Relaxed structures from a DFT study of these cases:
- a 2-atom Ni cluster on θ-TaN(0001), with a full layer of NH in the places of the next N
- a single Ni adatom on θ-TaN(0001), with a full layer of NH in the places of the next N
- a 3-atom Ni cluster on θ-TaN(0001), with a full layer of NH in the places of the next N
- a 4-atom Ni cluster on θ-TaN(0001), with a full layer of NH in the places of the next N
- a 5-atom Ni cluster on θ-TaN(0001), with a full layer of NH in the places of the next N
- a 6-atom Ni cluster on θ-TaN(0001), with a full layer of NH in the places of the next N

They can include metastable forms and reference structures, such as a clean host or a free molecule. Learned potentials proposed many of the starting structures, and made any amorphous part.

A slab (H12N48Ni3Ta48, net moment 2.5 μB), relaxed in PBEsol with the first 36 atoms held:
111
Lattice="10.1499 0 0 -5.0749 8.79 0 0 0 29.4" pbc="T T F"
Ta 0 0 2
Ta 5.075 0 2
Ta 2.537 1.465 2
Ta 7.612 1.465 2
Ta 0 2.93 2
Ta 5.075 2.93 2
Ta -2.538 4.395 2
Ta 2.537 4.395 2
Ta 0 5.86 2
Ta 5.075 5.86 2
Ta -2.538 7.325 2
Ta 2.537 7.325 2
N 3.383 0 3.44
N 8.458 0 3.44
N 0.846 1.465 3.44
N 5.921 1.465 3.44
N -1.692 2.93 3.44
N 3.383 2.93 3.44
N 0.846 4.395 3.44
N 5.921 4.395 3.44
N -1.692 5.86 3.44
N 3.383 5.86 3.44
N -4.229 7.325 3.44
N 0.846 7.325 3.44
Ta 0 0 4.88
Ta 5.075 0 4.88
Ta 2.537 1.465 4.88
Ta 7.612 1.465 4.88
Ta 0 2.93 4.88
Ta 5.075 2.93 4.88
Ta -2.538 4.395 4.88
Ta 2.537 4.395 4.88
Ta 0 5.86 4.88
Ta 5.075 5.86 4.88
Ta -2.538 7.325 4.88
Ta 2.537 7.325 4.88
N 3.383 0 6.31
N 8.458 0 6.304
N 0.847 1.466 6.309
N 5.919 1.465 6.308
N -1.692 2.932 6.309
N 3.383 2.93 6.309
N 0.845 4.395 6.31
N 5.92 4.395 6.31
N -1.692 5.86 6.309
N 3.383 5.858 6.309
N -4.228 7.324 6.309
N 0.844 7.324 6.309
Ta 0.001 0 7.746
Ta 7.612 1.465 7.744
Ta 2.537 7.325 7.746
Ta 5.076 0 7.76
Ta 2.539 1.465 7.762
Ta 0 2.93 7.76
Ta 5.074 2.931 7.761
Ta -2.538 4.396 7.761
Ta 2.537 4.394 7.762
Ta -0.001 5.859 7.763
Ta 5.074 5.861 7.76
Ta -2.536 7.326 7.761
N 3.382 8.789 9.134
N 3.388 0.001 9.167
N 0.846 1.463 9.162
N 5.922 1.466 9.16
N 3.383 2.93 9.169
N 8.456 2.929 9.16
N 0.842 4.39 9.168
N 5.919 4.398 9.165
N -1.691 5.861 9.169
N 3.38 5.861 9.162
N -4.229 7.328 9.161
N 0.847 7.323 9.162
Ta 2.542 1.459 10.628
Ta 7.605 1.477 10.601
Ta -0.005 2.922 10.623
Ta 5.076 2.937 10.624
Ta 2.53 4.391 10.627
Ta 7.605 4.397 10.625
Ta 0.001 5.852 10.629
Ta 5.07 5.865 10.621
Ta -2.532 7.329 10.626
Ta 2.53 7.311 10.607
Ta -5.061 8.789 10.607
Ta 0.008 8.789 10.624
N 8.457 0.001 11.796
N 0.838 1.464 11.913
N 5.921 1.464 11.903
N 3.383 2.929 11.86
N 8.456 2.93 11.903
N 0.84 4.383 11.859
N 5.914 4.404 11.857
N -1.693 5.858 11.86
N 3.387 5.858 11.895
N 0.849 7.33 11.911
N 5.919 7.319 11.894
N -1.679 8.788 11.86
H 5.659 1.455 12.907
H 1.001 1.707 12.907
H 3.393 2.937 12.881
H -1.545 3.153 12.905
H 0.856 4.404 12.881
H 5.928 4.388 12.878
H 3.51 5.681 12.908
H -1.698 5.86 12.881
H 6.017 7.131 12.907
H 0.569 7.318 12.91
H -1.7 8.788 12.881
Ni 7.753 1.22 13.135
Ni 9.794 0.064 13.15
Ni 2.667 7.663 13.151
H 8.434 0.044 14.221

A slab (H12N48Ni3Ta48, net moment 2.5 μB), relaxed in PBEsol with the first 36 atoms held:
111
Lattice="10.1499 0 0 -5.0749 8.79 0 0 0 29.4" pbc="T T F"
Ta 0 0 2
Ta 5.075 0 2
Ta 2.537 1.465 2
Ta 7.612 1.465 2
Ta 0 2.93 2
Ta 5.075 2.93 2
Ta -2.538 4.395 2
Ta 2.537 4.395 2
Ta 0 5.86 2
Ta 5.075 5.86 2
Ta -2.538 7.325 2
Ta 2.537 7.325 2
N 3.383 0 3.44
N 8.458 0 3.44
N 0.846 1.465 3.44
N 5.921 1.465 3.44
N -1.692 2.93 3.44
N 3.383 2.93 3.44
N 0.846 4.395 3.44
N 5.921 4.395 3.44
N -1.692 5.86 3.44
N 3.383 5.86 3.44
N -4.229 7.325 3.44
N 0.846 7.325 3.44
Ta 0 0 4.88
Ta 5.075 0 4.88
Ta 2.537 1.465 4.88
Ta 7.612 1.465 4.88
Ta 0 2.93 4.88
Ta 5.075 2.93 4.88
Ta -2.538 4.395 4.88
Ta 2.537 4.395 4.88
Ta 0 5.86 4.88
Ta 5.075 5.86 4.88
Ta -2.538 7.325 4.88
Ta 2.537 7.325 4.88
N 8.458 0 6.31
N 0.846 1.465 6.309
N 5.921 1.463 6.311
N 3.382 2.931 6.308
N 8.457 2.928 6.31
N 0.844 4.396 6.31
N 5.92 4.395 6.309
N -1.692 5.86 6.31
N 3.382 5.862 6.31
N -4.227 7.324 6.31
N 0.845 7.326 6.313
N -1.691 8.789 6.311
Ta 0.004 0.001 7.755
Ta 2.541 1.464 7.754
Ta 7.612 1.461 7.761
Ta 0 2.931 7.756
Ta 5.074 2.927 7.754
Ta 2.534 4.4 7.757
Ta 7.61 4.391 7.756
Ta -0.004 5.863 7.762
Ta 5.074 5.861 7.756
Ta -2.534 7.324 7.76
Ta 2.537 7.33 7.762
Ta 0.001 8.789 7.76
N 8.47 0.007 9.165
N 0.857 1.468 9.156
N 5.92 1.455 9.175
N 3.382 2.932 9.161
N 8.449 2.917 9.167
N 0.838 4.4 9.161
N 5.912 4.386 9.156
N -1.704 5.853 9.165
N 3.382 5.869 9.161
N -4.214 7.326 9.167
N 0.839 7.335 9.169
N -1.683 8.785 9.175
Ta 0.03 0.01 10.606
Ta 5.071 0.006 10.64
Ta 2.534 1.476 10.611
Ta 7.627 1.461 10.636
Ta 0.001 2.931 10.615
Ta 5.066 2.937 10.61
Ta 2.532 4.403 10.614
Ta 7.587 4.373 10.607
Ta -0.017 5.856 10.627
Ta 5.072 5.86 10.616
Ta -2.543 7.31 10.636
Ta 2.548 7.337 10.627
N 0.847 4.389 11.849
N 3.385 5.855 11.849
N 0.851 1.472 11.854
N -1.675 2.945 11.858
N 3.378 2.938 11.852
N 5.91 4.394 11.854
N 0.888 7.249 11.888
N 5.898 7.318 11.858
N 3.386 0.018 12.018
N 5.904 1.471 12.018
N -1.672 5.787 11.959
N 3.433 8.736 11.958
H 2.92 0.749 12.611
H 5.508 2.243 12.611
H -1.768 5.106 12.736
H 4.08 8.487 12.731
H 0.8 1.51 12.874
H -1.677 2.908 12.881
H 3.345 3 12.873
H 0.841 4.391 12.87
H 5.907 4.46 12.874
H 3.392 5.864 12.87
H 1.059 6.963 12.869
H -4.212 7.303 12.882
Ni 7.215 0.7 13.12
Ni -1.68 7.286 13.12
Ni 0.031 8.732 13.219

A slab (H12N48Ni3Ta48, net moment 3.6 μB), relaxed in PBEsol with the first 36 atoms held:
111
Lattice="10.1499 0 0 -5.0749 8.79 0 0 0 29.4" pbc="T T F"
Ta 0 0 2
Ta 5.075 0 2
Ta 2.537 1.465 2
Ta 7.612 1.465 2
Ta 0 2.93 2
Ta 5.075 2.93 2
Ta -2.538 4.395 2
Ta 2.537 4.395 2
Ta 0 5.86 2
Ta 5.075 5.86 2
Ta -2.538 7.325 2
Ta 2.537 7.325 2
N 3.383 0 3.44
N 8.458 0 3.44
N 0.846 1.465 3.44
N 5.921 1.465 3.44
N -1.692 2.93 3.44
N 3.383 2.93 3.44
N 0.846 4.395 3.44
N 5.921 4.395 3.44
N -1.692 5.86 3.44
N 3.383 5.86 3.44
N -4.229 7.325 3.44
N 0.846 7.325 3.44
Ta 0 0 4.88
Ta 5.075 0 4.88
Ta 2.537 1.465 4.88
Ta 7.612 1.465 4.88
Ta 0 2.93 4.88
Ta 5.075 2.93 4.88
Ta -2.538 4.395 4.88
Ta 2.537 4.395 4.88
Ta 0 5.86 4.88
Ta 5.075 5.86 4.88
Ta -2.538 7.325 4.88
Ta 2.537 7.325 4.88
N 3.381 0 6.308
N 8.458 -0.001 6.307
N 0.846 1.465 6.308
N 5.92 1.466 6.306
N -1.691 2.931 6.307
N 3.382 2.93 6.308
N 0.846 4.395 6.309
N 5.921 4.395 6.309
N -1.692 5.86 6.309
N 3.384 5.859 6.308
N -4.229 7.324 6.308
N 0.846 7.324 6.307
Ta 5.073 -0.001 7.754
Ta 2.537 1.465 7.759
Ta 7.612 1.465 7.754
Ta 0 2.931 7.758
Ta 5.074 2.93 7.758
Ta -2.537 4.395 7.76
Ta 2.538 4.395 7.76
Ta 0 5.859 7.759
Ta 5.075 5.859 7.76
Ta -2.538 7.324 7.76
Ta 2.537 7.324 7.757
Ta -5.075 8.789 7.757
N 8.457 0.001 9.149
N 5.92 1.464 9.147
N 3.382 0.001 9.153
N 0.844 1.465 9.154
N -1.692 2.93 9.151
N 3.383 2.928 9.158
N 0.847 4.396 9.158
N 5.924 4.393 9.157
N -1.69 5.86 9.159
N 3.383 5.861 9.157
N -4.229 7.324 9.157
N 0.847 7.326 9.151
Ta 5.072 -0.001 10.601
Ta 2.534 1.464 10.62
Ta 7.609 1.466 10.602
Ta -0.001 2.93 10.613
Ta 5.076 2.929 10.614
Ta -2.534 4.394 10.621
Ta 2.539 4.394 10.618
Ta 0.004 5.862 10.619
Ta 5.076 5.859 10.616
Ta -2.538 7.325 10.619
Ta 2.537 7.326 10.614
Ta 5.072 8.788 10.609
N 3.384 0.001 11.838
N 8.458 0.005 11.825
N 0.835 1.465 11.839
N 5.918 1.464 11.821
N -1.687 2.925 11.832
N 3.384 2.929 11.842
N 0.847 4.394 11.841
N 5.919 4.397 11.841
N -1.688 5.864 11.844
N 3.387 5.861 11.84
N 0.846 7.332 11.833
N 5.918 7.327 11.84
H 3.461 0.021 12.866
H 8.45 0.103 12.861
H 5.928 1.374 12.859
H 0.778 1.452 12.866
H 8.45 2.819 12.865
H 3.405 2.907 12.863
H 0.831 4.392 12.862
H 5.93 4.374 12.861
H -1.676 5.87 12.865
H 3.371 5.899 12.86
H -4.249 7.36 12.861
H 0.844 7.445 12.864
Ni 0.108 8.758 14.727
Ni 7.13 0.741 14.837
Ni 9.083 1.5 14.755

A slab (H12N48Ni3Ta48), relaxed in PBEsol with the first 36 atoms held:
111
Lattice="10.1499 0 0 -5.0749 8.79 0 0 0 29.4" pbc="T T F"
Ta 0 0 2
Ta 5.075 0 2
Ta 2.537 1.465 2
Ta 7.612 1.465 2
Ta 0 2.93 2
Ta 5.075 2.93 2
Ta -2.538 4.395 2
Ta 2.537 4.395 2
Ta 0 5.86 2
Ta 5.075 5.86 2
Ta -2.538 7.325 2
Ta 2.537 7.325 2
N 3.383 0 3.44
N 8.458 0 3.44
N 0.846 1.465 3.44
N 5.921 1.465 3.44
N -1.692 2.93 3.44
N 3.383 2.93 3.44
N 0.846 4.395 3.44
N 5.921 4.395 3.44
N -1.692 5.86 3.44
N 3.383 5.86 3.44
N -4.229 7.325 3.44
N 0.846 7.325 3.44
Ta 0 0 4.88
Ta 5.075 0 4.88
Ta 2.537 1.465 4.88
Ta 7.612 1.465 4.88
Ta 0 2.93 4.88
Ta 5.075 2.93 4.88
Ta -2.538 4.395 4.88
Ta 2.537 4.395 4.88
Ta 0 5.86 4.88
Ta 5.075 5.86 4.88
Ta -2.538 7.325 4.88
Ta 2.537 7.325 4.88
N 8.457 0 6.31
N 0.847 1.462 6.303
N 5.917 1.467 6.316
N 3.391 2.93 6.311
N 8.454 2.931 6.31
N 0.846 4.399 6.304
N 5.918 4.393 6.318
N -1.693 5.859 6.313
N 3.385 5.863 6.313
N 0.844 7.329 6.312
N 5.92 7.321 6.311
N -1.689 8.786 6.313
Ta 2.541 1.463 7.747
Ta 0.004 2.931 7.737
Ta 2.539 4.397 7.748
Ta 5.075 8.784 7.747
Ta 5.076 0.005 7.771
Ta 7.606 1.465 7.755
Ta 5.079 2.929 7.783
Ta 7.605 4.394 7.763
Ta -0.002 5.865 7.752
Ta 5.075 5.854 7.768
Ta -2.54 7.32 7.759
Ta 2.533 7.328 7.759
N 0.847 1.464 9.136
N -1.679 2.931 9.142
N 0.847 4.4 9.141
N 8.463 0.003 9.154
N 5.925 1.467 9.201
N 3.373 2.929 9.16
N 5.918 4.391 9.208
N -1.689 5.849 9.166
N 3.38 5.872 9.158
N 0.839 7.34 9.177
N 5.912 7.314 9.172
N -1.696 8.779 9.161
Ta 0.004 0 10.587
Ta 2.519 1.45 10.591
Ta 7.712 1.475 10.596
Ta 0.027 2.934 10.575
Ta -2.451 4.381 10.632
Ta 2.524 4.415 10.593
Ta 0.006 5.873 10.597
Ta 5.029 5.862 10.643
Ta -2.538 7.316 10.635
Ta 2.539 7.335 10.641
Ta 5.021 0.014 10.659
Ta 4.997 2.921 10.693
N 0.837 1.462 11.829
N 3.261 2.935 11.832
N 0.84 4.406 11.83
N -1.639 2.955 11.922
N -1.642 5.885 11.949
N 3.352 5.867 11.861
N 0.856 7.314 11.941
N -4.225 7.363 11.923
N -1.753 8.773 11.856
N 3.434 8.755 11.952
N 5.558 4.196 12.35
Ni 6.71 0.319 12.542
N 5.365 1.5 12.461
Ni 6.662 5.595 12.526
Ni 6.711 2.703 12.616
H 0.885 1.48 12.85
H 3.154 2.944 12.848
H -1.059 2.951 12.768
H 0.887 4.383 12.85
H -1.206 5.863 12.878
H 3.344 5.9 12.881
H 0.754 6.978 12.906
H -4.327 7.703 12.888
H -1.779 8.727 12.875
H 3.915 8.772 12.857
H 4.577 1.511 13.121
H 4.818 4.171 13.068

A slab (H12N48Ni3Ta48, net moment 2.7 μB), relaxed in PBEsol with the first 36 atoms held:
111
Lattice="10.1499 0 0 -5.0749 8.79 0 0 0 29.4" pbc="T T F"
Ta 0 0 2
Ta 5.075 0 2
Ta 2.537 1.465 2
Ta 7.612 1.465 2
Ta 0 2.93 2
Ta 5.075 2.93 2
Ta -2.538 4.395 2
Ta 2.537 4.395 2
Ta 0 5.86 2
Ta 5.075 5.86 2
Ta -2.538 7.325 2
Ta 2.537 7.325 2
N 3.383 0 3.44
N 8.458 0 3.44
N 0.846 1.465 3.44
N 5.921 1.465 3.44
N -1.692 2.93 3.44
N 3.383 2.93 3.44
N 0.846 4.395 3.44
N 5.921 4.395 3.44
N -1.692 5.86 3.44
N 3.383 5.86 3.44
N -4.229 7.325 3.44
N 0.846 7.325 3.44
Ta 0 0 4.88
Ta 5.075 0 4.88
Ta 2.537 1.465 4.88
Ta 7.612 1.465 4.88
Ta 0 2.93 4.88
Ta 5.075 2.93 4.88
Ta -2.538 4.395 4.88
Ta 2.537 4.395 4.88
Ta 0 5.86 4.88
Ta 5.075 5.86 4.88
Ta -2.538 7.325 4.88
Ta 2.537 7.325 4.88
N 8.459 0 6.31
N 0.846 1.465 6.309
N 5.921 1.463 6.311
N 3.383 2.931 6.308
N 8.457 2.928 6.31
N 0.844 4.397 6.309
N 5.92 4.395 6.309
N -1.692 5.86 6.31
N 3.382 5.862 6.309
N -4.227 7.325 6.31
N 0.845 7.326 6.313
N -1.69 8.789 6.31
Ta 0.004 0.001 7.755
Ta 2.541 1.464 7.754
Ta 7.612 1.461 7.76
Ta -0.001 2.931 7.755
Ta 5.073 2.926 7.754
Ta 2.535 4.4 7.756
Ta 7.609 4.391 7.755
Ta -0.004 5.863 7.76
Ta 5.074 5.861 7.755
Ta -2.534 7.323 7.759
Ta 2.537 7.33 7.76
Ta 0.001 8.788 7.759
N 8.471 0.007 9.165
N 0.858 1.469 9.156
N 5.92 1.455 9.174
N 3.381 2.933 9.159
N 8.449 2.917 9.166
N 0.839 4.4 9.159
N 5.911 4.387 9.156
N -1.704 5.852 9.165
N 3.382 5.869 9.159
N -4.214 7.326 9.166
N 0.84 7.334 9.167
N -1.683 8.786 9.174
Ta 0.03 0.013 10.607
Ta 5.071 0.005 10.636
Ta 2.535 1.476 10.61
Ta 7.627 1.463 10.634
Ta 0.001 2.93 10.613
Ta 5.066 2.938 10.61
Ta 2.532 4.404 10.611
Ta 7.586 4.375 10.607
Ta -0.016 5.858 10.624
Ta 5.074 5.859 10.612
Ta -2.543 7.311 10.634
Ta 2.547 7.337 10.624
N 0.846 4.39 11.847
N 3.387 5.857 11.847
N 0.853 1.475 11.852
N -1.675 2.945 11.855
N 3.377 2.94 11.852
N 5.908 4.393 11.852
N 0.894 7.24 11.903
N 5.9 7.318 11.855
N 3.391 0.017 12.011
N 5.901 1.466 12.011
N -1.667 5.779 11.959
N 3.442 8.728 11.959
H 2.952 0.76 12.611
H 5.476 2.216 12.612
H -1.696 5.14 12.778
H 4.008 8.433 12.779
H 0.798 1.504 12.873
H -1.677 2.92 12.88
H 3.337 3.01 12.872
H 0.842 4.383 12.868
H 5.911 4.455 12.872
H 3.395 5.857 12.868
H 1.099 6.878 12.853
H 5.92 7.306 12.88
Ni 7.221 0.72 13.106
Ni -1.7 7.291 13.107
Ni 0.08 8.649 13.203

A slab (H12N48Ni3Ta48, net moment 3.9 μB), relaxed in PBEsol with the first 36 atoms held:
111
Lattice="10.1499 0 0 -5.0749 8.79 0 0 0 29.4" pbc="T T F"
Ta 0 0 2
Ta 5.075 0 2
Ta 2.537 1.465 2
Ta 7.612 1.465 2
Ta 0 2.93 2
Ta 5.075 2.93 2
Ta -2.538 4.395 2
Ta 2.537 4.395 2
Ta 0 5.86 2
Ta 5.075 5.86 2
Ta -2.538 7.325 2
Ta 2.537 7.325 2
N 3.383 0 3.44
N 8.458 0 3.44
N 0.846 1.465 3.44
N 5.921 1.465 3.44
N -1.692 2.93 3.44
N 3.383 2.93 3.44
N 0.846 4.395 3.44
N 5.921 4.395 3.44
N -1.692 5.86 3.44
N 3.383 5.86 3.44
N -4.229 7.325 3.44
N 0.846 7.325 3.44
Ta 0 0 4.88
Ta 5.075 0 4.88
Ta 2.537 1.465 4.88
Ta 7.612 1.465 4.88
Ta 0 2.93 4.88
Ta 5.075 2.93 4.88
Ta -2.538 4.395 4.88
Ta 2.537 4.395 4.88
Ta 0 5.86 4.88
Ta 5.075 5.86 4.88
Ta -2.538 7.325 4.88
Ta 2.537 7.325 4.88
N 3.381 0 6.308
N 8.459 -0.001 6.307
N 0.845 1.465 6.309
N 5.919 1.466 6.307
N -1.691 2.932 6.308
N 3.382 2.93 6.309
N 0.847 4.395 6.31
N 5.921 4.396 6.31
N -1.691 5.86 6.31
N 3.384 5.859 6.309
N -4.229 7.324 6.309
N 0.846 7.324 6.308
Ta 0.001 -0.001 7.757
Ta 5.074 0 7.753
Ta 2.537 1.466 7.759
Ta 7.612 1.466 7.753
Ta 0.001 2.931 7.758
Ta 5.074 2.932 7.757
Ta -2.537 4.396 7.759
Ta 2.538 4.396 7.76
Ta 0.001 5.859 7.759
Ta 5.075 5.86 7.76
Ta -2.538 7.324 7.76
Ta 2.538 7.324 7.756
N 5.919 1.464 9.148
N 3.383 0 9.154
N 8.456 0.002 9.151
N 0.845 1.464 9.157
N 3.384 2.928 9.16
N 8.457 2.929 9.153
N 0.847 4.396 9.159
N 5.924 4.393 9.158
N -1.69 5.859 9.161
N 3.383 5.862 9.159
N -4.228 7.325 9.158
N 0.846 7.326 9.152
Ta 2.536 1.465 10.622
Ta 7.605 1.467 10.6
Ta -0.001 2.929 10.615
Ta 5.077 2.933 10.615
Ta -2.535 4.394 10.622
Ta 2.54 4.396 10.619
Ta 0.006 5.859 10.621
Ta 5.076 5.861 10.617
Ta -2.538 7.324 10.621
Ta 2.537 7.327 10.615
Ta -0.002 8.788 10.599
Ta 5.073 8.787 10.61
N 8.459 0.005 11.825
N 0.833 1.463 11.842
N 5.912 1.465 11.819
N -1.686 2.925 11.831
N 3.381 2.926 11.844
N 0.849 4.39 11.845
N 5.917 4.4 11.843
N -1.688 5.863 11.846
N 3.388 5.859 11.842
N 0.844 7.329 11.832
N 5.918 7.325 11.843
N -1.695 8.789 11.839
H 3.466 0.02 12.868
H 8.447 0.119 12.861
H 5.899 1.348 12.858
H 0.784 1.445 12.869
H 8.436 2.799 12.867
H 3.399 2.895 12.865
H 0.826 4.382 12.866
H 5.925 4.367 12.863
H -1.679 5.864 12.868
H 3.366 5.897 12.862
H -4.248 7.356 12.864
H 0.829 7.456 12.866
Ni 8.977 1.596 14.693
Ni 0.087 8.656 14.668
Ni 7.051 0.773 14.752

A slab (H12N48Ni3Ta48, net moment 8.3 μB), relaxed in r2SCAN+rVV10 with the first 36 atoms held:
111
Lattice="10.1499 0 0 -5.0749 8.79 0 0 0 29.4" pbc="T T F"
Ta 0 0 2
Ta 5.075 0 2
Ta 2.537 1.465 2
Ta 7.612 1.465 2
Ta 0 2.93 2
Ta 5.075 2.93 2
Ta -2.538 4.395 2
Ta 2.537 4.395 2
Ta 0 5.86 2
Ta 5.075 5.86 2
Ta -2.538 7.325 2
Ta 2.537 7.325 2
N 3.383 0 3.44
N 8.458 0 3.44
N 0.846 1.465 3.44
N 5.921 1.465 3.44
N -1.692 2.93 3.44
N 3.383 2.93 3.44
N 0.846 4.395 3.44
N 5.921 4.395 3.44
N -1.692 5.86 3.44
N 3.383 5.86 3.44
N -4.229 7.325 3.44
N 0.846 7.325 3.44
Ta 0 0 4.88
Ta 5.075 0 4.88
Ta 2.537 1.465 4.88
Ta 7.612 1.465 4.88
Ta 0 2.93 4.88
Ta 5.075 2.93 4.88
Ta -2.538 4.395 4.88
Ta 2.537 4.395 4.88
Ta 0 5.86 4.88
Ta 5.075 5.86 4.88
Ta -2.538 7.325 4.88
Ta 2.537 7.325 4.88
N 8.459 0.001 6.315
N 0.846 1.466 6.315
N 5.921 1.464 6.315
N -1.692 2.929 6.316
N 3.383 2.931 6.314
N 0.845 4.395 6.315
N 5.92 4.395 6.315
N -1.693 5.86 6.315
N 3.384 5.86 6.315
N -4.229 7.324 6.316
N 0.845 7.326 6.314
N -1.691 8.789 6.315
Ta 0.003 0.001 7.768
Ta 2.54 1.464 7.765
Ta 7.613 1.462 7.772
Ta -0.001 2.931 7.769
Ta 5.074 2.927 7.765
Ta 2.535 4.399 7.77
Ta 7.61 4.393 7.768
Ta -0.003 5.861 7.769
Ta 5.074 5.861 7.769
Ta -2.535 7.323 7.772
Ta 2.538 7.328 7.769
Ta 0.001 8.788 7.766
N 8.466 0.007 9.181
N 0.857 1.466 9.178
N 5.921 1.455 9.186
N 3.384 2.929 9.181
N 8.447 2.92 9.188
N 0.838 4.402 9.178
N 5.914 4.386 9.178
N -1.702 5.857 9.181
N 3.381 5.87 9.178
N -4.215 7.33 9.188
N 0.84 7.335 9.184
N -1.683 8.785 9.186
Ta 0.022 0.013 10.635
Ta 5.07 0.009 10.645
Ta 2.537 1.473 10.631
Ta 0 2.936 10.643
Ta 5.068 2.934 10.631
Ta 2.534 4.401 10.641
Ta 7.589 4.382 10.635
Ta -0.017 5.861 10.641
Ta 5.069 5.864 10.643
Ta 2.545 7.34 10.641
Ta 7.63 1.471 10.66
Ta -2.552 7.313 10.66
N 0.85 1.473 11.885
N -1.677 2.946 11.901
N 3.384 2.929 11.88
N 0.854 4.396 11.877
N 5.911 4.395 11.885
N 3.378 5.854 11.877
N 0.871 7.281 11.92
N 5.899 7.32 11.901
N -1.646 5.853 12.012
N 3.366 8.747 12.012
N 5.952 1.424 12.077
N -1.672 8.742 12.077
H 2.896 0.668 12.624
H 5.585 2.221 12.624
H -1.752 5.063 12.66
H 4.103 8.445 12.66
H 1.102 6.882 12.832
H 0.801 1.522 12.897
H -1.648 2.922 12.916
H 3.341 3.002 12.89
H 0.843 4.397 12.89
H 5.893 4.462 12.897
H 3.382 5.863 12.89
H 5.905 7.283 12.916
Ni 0.057 8.69 13.239
Ni 7.279 0.707 13.36
Ni -1.715 7.234 13.36

A slab (H12N48Ni3Ta48, net moment 3.5 μB), relaxed in RPBE with the first 36 atoms held:
111
Lattice="10.1499 0 0 -5.0749 8.79 0 0 0 29.4" pbc="T T F"
Ta 0 0 2
Ta 5.075 0 2
Ta 2.537 1.465 2
Ta 7.612 1.465 2
Ta 0 2.93 2
Ta 5.075 2.93 2
Ta -2.538 4.395 2
Ta 2.537 4.395 2
Ta 0 5.86 2
Ta 5.075 5.86 2
Ta -2.538 7.325 2
Ta 2.537 7.325 2
N 3.383 0 3.44
N 8.458 0 3.44
N 0.846 1.465 3.44
N 5.921 1.465 3.44
N -1.692 2.93 3.44
N 3.383 2.93 3.44
N 0.846 4.395 3.44
N 5.921 4.395 3.44
N -1.692 5.86 3.44
N 3.383 5.86 3.44
N -4.229 7.325 3.44
N 0.846 7.325 3.44
Ta 0 0 4.88
Ta 5.075 0 4.88
Ta 2.537 1.465 4.88
Ta 7.612 1.465 4.88
Ta 0 2.93 4.88
Ta 5.075 2.93 4.88
Ta -2.538 4.395 4.88
Ta 2.537 4.395 4.88
Ta 0 5.86 4.88
Ta 5.075 5.86 4.88
Ta -2.538 7.325 4.88
Ta 2.537 7.325 4.88
N 8.458 0.001 6.337
N 0.846 1.466 6.336
N 5.921 1.463 6.338
N 3.383 2.93 6.335
N 8.457 2.928 6.337
N 0.845 4.396 6.335
N 5.92 4.395 6.337
N -1.693 5.86 6.337
N 3.383 5.861 6.335
N -4.227 7.325 6.337
N 0.845 7.327 6.339
N -1.69 8.789 6.338
Ta 0.003 0.001 7.811
Ta 2.541 1.463 7.81
Ta 7.611 1.461 7.817
Ta -0.002 2.931 7.811
Ta 5.074 2.926 7.81
Ta 2.535 4.399 7.81
Ta 7.61 4.393 7.811
Ta -0.003 5.862 7.814
Ta 5.075 5.861 7.811
Ta -2.534 7.324 7.817
Ta 2.537 7.329 7.814
Ta 0.001 8.788 7.817
N 8.467 0.008 9.248
N 0.857 1.467 9.239
N 3.384 2.929 9.241
N 0.839 4.401 9.239
N 5.913 4.386 9.239
N -1.704 5.856 9.248
N 3.382 5.869 9.239
N 5.92 1.454 9.259
N 8.446 2.92 9.252
N -4.214 7.33 9.252
N 0.841 7.333 9.252
N -1.682 8.786 9.259
Ta 0.021 0.015 10.719
Ta 2.535 1.473 10.72
Ta -0.001 2.934 10.723
Ta 5.069 2.936 10.72
Ta 2.532 4.403 10.717
Ta 7.588 4.384 10.719
Ta -0.014 5.86 10.731
Ta 5.072 5.863 10.723
Ta 2.544 7.337 10.731
Ta 5.074 0 10.761
Ta 7.625 1.47 10.755
Ta -2.548 7.316 10.755
N 0.85 1.478 11.987
N 3.379 2.937 11.988
N -1.673 2.953 12
N 0.853 4.39 11.98
N 5.907 4.397 11.988
N 3.384 5.851 11.98
N 0.888 7.252 12.039
N 5.892 7.32 12
N -1.654 5.822 12.11
N 3.397 8.738 12.11
N 5.925 1.445 12.172
N -1.677 8.776 12.172
H 2.989 0.747 12.753
H 5.471 2.179 12.753
H -1.664 5.141 12.883
H 3.991 8.407 12.883
H 0.809 1.511 13.005
H -1.648 2.957 13.021
H 3.33 3.022 13.002
H 0.856 4.381 12.998
H 5.899 4.45 13.005
H 3.39 5.844 12.998
H 1.11 6.867 12.968
H 5.875 7.301 13.021
Ni 7.264 0.801 13.417
Ni -1.79 7.294 13.417
Ni 0.094 8.625 13.466
